Relaxed structures: bilayer La2GeI2 (group 166)

The layers stand free in vacuum.

One layer alone (1 Ge, 2 I and 2 La atoms), relaxed in r2SCAN+rVV10:
5
Lattice="4.4692 0 0 -2.2346 3.8704 0 0 0 32.4" pbc="T T F"
I 2.235 1.29 17.878
La 0 0 19.942
Ge 0 2.58 21.624
La 2.235 1.29 23.306
I 0 0 25.369
